Relaxed structures from a DFT study of gaseous SnMeCl2; name: dichloro(methyl)tin

They can include metastable forms and fragments. An ion may have rearranged or come apart. Learned potentials proposed many of the starting structures.

The neutral form of SnMeCl2 (1 C, 2 Cl, 3 H and 1 Sn atoms, doublet), relaxed in ωB97X-D3(BJ):
7
pbc="F F F"
Sn -0.72 -0.729 0.707
C 0.773 0.68 0.063
H 0.582 1.646 0.527
H 1.76 0.306 0.332
H 0.667 0.743 -1.02
Cl -2.75 0.056 -0.134
Cl -0.313 -2.701 -0.475

The cation of SnMeCl2 (1 C, 2 Cl, 3 H and 1 Sn atoms, charge +1, singlet), relaxed in ωB97X-D3(BJ):
7
pbc="F F F"
Sn -0.721 -0.656 0.116
C 0.814 0.752 -0.126
H 0.46 1.704 0.268
H 1.684 0.38 0.416
H 1.027 0.816 -1.194
Cl -2.818 -0.142 0.676
Cl -0.445 -2.853 -0.156

The anion of SnMeCl2 (1 C, 2 Cl, 3 H and 1 Sn atoms, charge -1, singlet), relaxed in ωB97X-D3(BJ):
7
pbc="F F F"
Sn -0.705 -0.848 0.965
C 0.704 0.602 0.11
H 0.573 1.581 0.582
H 1.735 0.266 0.263
H 0.512 0.692 -0.961
Cl -2.638 0.228 -0.164
Cl -0.182 -2.52 -0.795
